Relaxed structures: P63/mmc NiAs(10-10) on Fm-3m NaCl(100)

8 cells of NiAs(10-10) on 9 of NaCl(100), with [1-213] along [011]; the film is strained by +1.0% and −4.5% in the plane and +2.0% along its normal. The learned potential PET-MAD placed the film on the substrate, for up to three pairs of terminations. DFT then relaxed up to 6 Å on each side of the interface, with the rest of the substrate held and the rest of the film rigid, and the same atoms of each slab alone.

The interface (64 As, 63 Cl, 63 Na and 64 Ni atoms), relaxed in r2SCAN+rVV10:
254
Lattice="-11.7764 0 0 -3.9255 -11.7764 0 0 0 44.8" pbc="T T F"
Cl -13.736 -9.816 6.863
Cl -9.811 -9.816 6.863
Cl -5.885 -9.816 6.863
Cl -13.736 -5.891 6.863
Cl -9.811 -5.891 6.863
Cl -5.885 -5.891 6.863
Cl -9.811 -1.965 6.863
Cl -5.885 -1.965 6.863
Cl -1.96 -1.965 6.863
Na -11.773 -7.852 6.969
Na -7.848 -7.852 6.969
Na -3.922 -7.852 6.969
Na -11.773 -3.926 6.969
Na -7.848 -3.926 6.969
Na -3.922 -3.926 6.969
Na -11.773 -0.001 6.969
Na -7.848 -0.001 6.969
Na -3.922 -0.001 6.969
Na -13.728 -9.809 9.677
Na -9.803 -9.809 9.677
Na -5.877 -9.809 9.677
Cl -11.774 -7.851 9.708
Cl -7.848 -7.851 9.708
Cl -3.923 -7.851 9.708
Na -13.728 -5.883 9.677
Na -9.803 -5.883 9.677
Na -5.877 -5.883 9.677
Cl -11.774 -3.926 9.708
Cl -7.848 -3.926 9.708
Cl -3.923 -3.926 9.708
Na -9.803 -1.958 9.677
Na -5.877 -1.958 9.677
Na -1.952 -1.958 9.677
Cl -11.774 -0.001 9.708
Cl -7.848 -0.001 9.708
Cl -3.923 -0.001 9.708
Cl -13.739 -9.814 12.475
Cl -9.814 -9.814 12.475
Cl -5.888 -9.814 12.475
Na -11.776 -7.851 12.475
Na -7.851 -7.851 12.475
Na -3.925 -7.851 12.475
Cl -9.814 -5.888 12.475
Cl -5.888 -5.888 12.475
Cl -1.963 -5.888 12.475
Na -11.776 -3.925 12.475
Na -7.851 -3.925 12.475
Na -3.925 -3.925 12.475
Cl -9.814 -1.963 12.475
Cl -5.888 -1.963 12.475
Cl -1.963 -1.963 12.475
Na -7.851 0 12.475
Na -3.925 0 12.475
Na 0 0 12.475
Na -13.739 -9.814 15.251
Na -9.814 -9.814 15.251
Na -5.888 -9.814 15.251
Cl -11.776 -7.851 15.251
Cl -7.851 -7.851 15.251
Cl -3.925 -7.851 15.251
Na -9.814 -5.888 15.251
Na -5.888 -5.888 15.251
Na -1.963 -5.888 15.251
Cl -11.776 -3.925 15.251
Cl -7.851 -3.925 15.251
Cl -3.925 -3.925 15.251
Na -9.814 -1.963 15.251
Na -5.888 -1.963 15.251
Na -1.963 -1.963 15.251
Cl -7.851 0 15.251
Cl -3.925 0 15.251
Cl 0 0 15.251
Cl -13.739 -9.814 18.027
Cl -9.814 -9.814 18.027
Cl -5.888 -9.814 18.027
Na -11.776 -7.851 18.027
Na -7.851 -7.851 18.027
Na -3.925 -7.851 18.027
Cl -9.814 -5.888 18.027
Cl -5.888 -5.888 18.027
Cl -1.963 -5.888 18.027
Na -11.776 -3.925 18.027
Na -7.851 -3.925 18.027
Na -3.925 -3.925 18.027
Cl -9.814 -1.963 18.027
Cl -5.888 -1.963 18.027
Cl -1.963 -1.963 18.027
Na -7.851 0 18.027
Na -3.925 0 18.027
Na 0 0 18.027
Cl -11.783 -11.774 20.796
Cl -7.858 -11.766 20.803
Na -13.749 -9.811 20.79
Na -9.821 -9.808 20.839
Na -5.888 -9.816 20.802
Cl -11.783 -7.853 20.806
Cl -7.851 -7.854 20.788
Cl -3.936 -7.841 20.785
Na -13.739 -5.892 20.821
Na -9.819 -5.886 20.787
Na -5.9 -5.88 20.823
Cl -11.787 -3.918 20.785
Cl -7.856 -3.919 20.808
Cl -3.927 -3.931 20.785
Na -9.817 -1.964 20.838
Na -5.892 -1.96 20.792
Na -1.975 -1.956 20.802
Cl -0.005 -0.006 20.801
Na -11.787 -11.774 23.535
Cl -13.777 -9.815 23.54
Na -7.85 -7.841 23.522
Na -3.949 -7.84 23.519
Cl -9.827 -5.884 23.521
Na -11.799 -3.927 23.515
Na -3.922 -3.931 23.518
Cl -5.873 -1.956 23.542
Na -7.866 -11.765 23.571
Cl -5.875 -9.802 23.578
Na -11.786 -7.848 23.587
Cl -5.904 -5.883 23.629
Cl -1.966 -5.886 23.623
Na -7.862 -3.923 23.592
Cl -1.994 -1.971 23.58
Na -0.004 -0.008 23.564
Cl -9.823 -9.802 23.657
Cl -9.825 -1.967 23.656
As -7.173 -10.435 26.567
As -12.517 -10.028 26.578
As -3.216 -7.463 26.572
As -8.619 -7.109 26.583
As -11.084 -4.51 26.582
As -4.715 -4.155 26.573
As -7.188 -1.59 26.577
As -0.759 -1.184 26.567
Ni -6.795 -8.272 27.644
Ni -2.889 -5.272 27.649
Ni -1.132 -3.352 27.644
Ni -10.715 -11.214 27.655
Ni -5.138 -10.745 27.685
Ni -14.563 -9.71 27.695
Ni -8.974 -9.287 27.661
Ni -12.965 -7.828 27.666
Ni -10.659 -6.744 27.678
Ni -5.041 -6.348 27.651
Ni -9.047 -4.875 27.677
Ni -6.743 -3.788 27.663
Ni -10.734 -2.329 27.658
Ni -5.144 -1.904 27.696
Ni -2.794 -0.867 27.679
Ni -8.99 -0.406 27.656
As -8.649 -11.551 28.538
As -11.032 -8.903 28.53
As -4.718 -8.605 28.513
As -7.11 -5.962 28.503
As -12.596 -5.657 28.505
As -3.211 -3.011 28.508
As -8.677 -2.715 28.53
As -11.058 -0.065 28.533
As -11.816 -11.697 29.682
As -5.93 -11.699 29.698
As -13.764 -8.736 29.692
As -7.887 -8.746 29.681
As -9.853 -5.808 29.687
As -3.966 -5.807 29.679
As -11.82 -2.869 29.68
As -5.945 -2.883 29.691
Ni -13.79 -10.954 30.676
Ni -7.888 -10.949 30.743
Ni -11.814 -9.495 30.736
Ni -5.917 -9.483 30.678
Ni -9.859 -8.012 30.691
Ni -3.958 -8.011 30.727
Ni -13.775 -6.534 30.696
Ni -7.891 -6.544 30.719
Ni -11.813 -5.07 30.722
Ni -5.928 -5.081 30.705
Ni -9.846 -3.602 30.685
Ni -3.97 -3.602 30.722
Ni -7.891 -2.12 30.738
Ni -2.01 -2.134 30.689
Ni -11.818 -0.665 30.738
Ni -5.913 -0.664 30.668
As -9.853 -10.223 31.778
As -3.965 -10.223 31.778
As -11.816 -7.279 31.778
As -5.927 -7.279 31.778
As -7.89 -4.335 31.778
As -2.002 -4.335 31.778
As -9.853 -1.391 31.778
As -3.965 -1.391 31.778
As -12.796 -10.223 32.78
As -6.908 -10.223 32.78
As -8.871 -7.279 32.78
As -2.983 -7.279 32.78
As -10.834 -4.335 32.78
As -4.946 -4.335 32.78
As -6.908 -1.391 32.78
As -1.02 -1.391 32.78
Ni -10.839 -10.958 33.851
Ni -4.95 -10.958 33.851
Ni -14.753 -9.487 33.852
Ni -8.864 -9.487 33.852
Ni -12.801 -8.014 33.851
Ni -6.913 -8.014 33.851
Ni -10.827 -6.543 33.852
Ni -4.939 -6.543 33.852
Ni -8.876 -5.069 33.851
Ni -2.988 -5.069 33.851
Ni -12.79 -3.599 33.852
Ni -6.902 -3.599 33.852
Ni -10.839 -2.125 33.851
Ni -4.95 -2.125 33.851
Ni -8.864 -0.655 33.852
Ni -2.976 -0.655 33.852
As -14.759 -11.695 34.874
As -8.871 -11.695 34.874
As -10.834 -8.751 34.874
As -4.946 -8.751 34.874
As -12.797 -5.807 34.874
As -6.908 -5.807 34.874
As -8.871 -2.863 34.874
As -2.983 -2.863 34.874
As -11.816 -11.693 36.005
As -5.928 -11.693 36.005
As -13.779 -8.749 36.005
As -7.89 -8.749 36.005
As -9.853 -5.805 36.005
As -3.965 -5.805 36.005
As -11.816 -2.861 36.005
As -5.928 -2.861 36.005
Ni -13.823 -10.949 36.876
Ni -7.935 -10.949 36.876
Ni -11.773 -9.496 36.875
Ni -5.885 -9.496 36.875
Ni -9.897 -8.005 36.876
Ni -4.009 -8.005 36.876
Ni -13.736 -6.552 36.875
Ni -7.848 -6.552 36.875
Ni -11.86 -5.061 36.876
Ni -5.972 -5.061 36.876
Ni -9.811 -3.608 36.875
Ni -3.922 -3.608 36.875
Ni -7.935 -2.116 36.876
Ni -2.046 -2.116 36.876
Ni -11.773 -0.664 36.875
Ni -5.885 -0.664 36.875
As -9.855 -10.226 37.973
As -3.967 -10.226 37.973
As -11.818 -7.281 37.973
As -5.93 -7.281 37.973
As -7.893 -4.337 37.973
As -2.004 -4.337 37.973
As -9.855 -1.393 37.973
As -3.967 -1.393 37.973

The strained slab of P63/mmc NiAs(10-10) alone (64 As and 64 Ni atoms), relaxed in r2SCAN+rVV10:
128
Lattice="-11.7764 0 0 -3.9255 -11.7764 0 0 0 25.6" pbc="T T F"
As -7.16 -10.399 7.088
As -12.546 -10.044 7.088
As -3.235 -7.455 7.088
As -8.62 -7.1 7.088
As -11.085 -4.511 7.088
As -4.694 -4.157 7.089
As -7.16 -1.566 7.088
As -0.769 -1.213 7.089
Ni -10.73 -11.177 8.18
Ni -5.13 -10.753 8.207
Ni -14.576 -9.69 8.206
Ni -8.975 -9.266 8.179
Ni -6.804 -8.234 8.18
Ni -12.981 -7.809 8.207
Ni -10.651 -6.746 8.206
Ni -5.05 -6.322 8.179
Ni -2.879 -5.29 8.18
Ni -9.056 -4.865 8.207
Ni -6.725 -3.802 8.206
Ni -12.9 -3.379 8.18
Ni -10.73 -2.346 8.179
Ni -5.13 -1.921 8.207
Ni -2.8 -0.857 8.206
Ni -8.975 -0.434 8.179
As -8.66 -11.545 9.038
As -11.047 -8.898 9.037
As -4.734 -8.601 9.038
As -7.121 -5.954 9.037
As -12.584 -5.657 9.038
As -3.195 -3.01 9.037
As -8.659 -2.713 9.038
As -11.047 -0.066 9.037
As -11.815 -11.694 10.206
As -5.928 -11.695 10.214
As -13.778 -8.751 10.214
As -7.89 -8.75 10.206
As -9.853 -5.806 10.215
As -3.965 -5.806 10.206
As -11.815 -2.862 10.206
As -5.927 -2.862 10.214
Ni -13.784 -10.96 11.217
Ni -7.888 -10.954 11.25
Ni -11.817 -9.49 11.248
Ni -5.921 -9.485 11.215
Ni -9.858 -8.016 11.218
Ni -3.963 -8.01 11.25
Ni -13.772 -6.541 11.215
Ni -7.891 -6.546 11.248
Ni -5.933 -5.072 11.218
Ni -9.847 -3.596 11.215
Ni -3.966 -3.602 11.248
Ni -7.888 -2.122 11.25
Ni -2.007 -2.128 11.217
Ni -11.817 -0.658 11.248
Ni -5.921 -0.652 11.215
Ni -11.814 -5.066 11.25
As -9.853 -10.222 12.298
As -3.965 -10.222 12.298
As -11.816 -7.278 12.298
As -5.927 -7.278 12.298
As -7.89 -4.334 12.298
As -2.002 -4.334 12.298
As -9.853 -1.39 12.298
As -3.965 -1.39 12.298
As -12.796 -10.222 13.3
As -6.908 -10.222 13.3
As -8.871 -7.278 13.3
As -2.983 -7.278 13.3
As -10.834 -4.334 13.3
As -4.946 -4.334 13.3
As -6.908 -1.39 13.3
As -1.02 -1.39 13.3
Ni -10.839 -10.957 14.371
Ni -4.951 -10.957 14.371
Ni -14.753 -9.486 14.372
Ni -8.865 -9.486 14.372
Ni -12.801 -8.012 14.371
Ni -6.913 -8.012 14.371
Ni -10.827 -6.542 14.372
Ni -4.939 -6.542 14.372
Ni -8.876 -5.068 14.371
Ni -2.988 -5.068 14.371
Ni -12.79 -3.598 14.372
Ni -6.902 -3.598 14.372
Ni -10.839 -2.124 14.371
Ni -4.951 -2.124 14.371
Ni -8.865 -0.654 14.372
Ni -2.976 -0.654 14.372
As -14.759 -11.694 15.394
As -8.871 -11.694 15.394
As -10.834 -8.75 15.394
As -4.946 -8.75 15.394
As -12.797 -5.806 15.394
As -6.909 -5.806 15.394
As -8.871 -2.862 15.394
As -2.983 -2.862 15.394
As -11.816 -11.692 16.526
As -5.928 -11.692 16.526
As -13.779 -8.748 16.526
As -7.891 -8.748 16.526
As -9.853 -5.804 16.526
As -3.965 -5.804 16.526
As -11.816 -2.86 16.526
As -5.928 -2.86 16.526
Ni -13.823 -10.948 17.396
Ni -7.935 -10.948 17.396
Ni -11.774 -9.495 17.395
Ni -5.885 -9.495 17.395
Ni -9.898 -8.004 17.396
Ni -4.009 -8.004 17.396
Ni -13.736 -6.551 17.395
Ni -7.848 -6.551 17.395
Ni -11.86 -5.059 17.396
Ni -5.972 -5.059 17.396
Ni -9.811 -3.607 17.395
Ni -3.923 -3.607 17.395
Ni -7.935 -2.115 17.396
Ni -2.047 -2.115 17.396
Ni -11.774 -0.663 17.395
Ni -5.885 -0.663 17.395
As -9.855 -10.225 18.493
As -3.967 -10.225 18.493
As -11.818 -7.28 18.493
As -5.93 -7.28 18.493
As -7.893 -4.336 18.493
As -2.004 -4.336 18.493
As -9.855 -1.392 18.493
As -3.967 -1.392 18.493
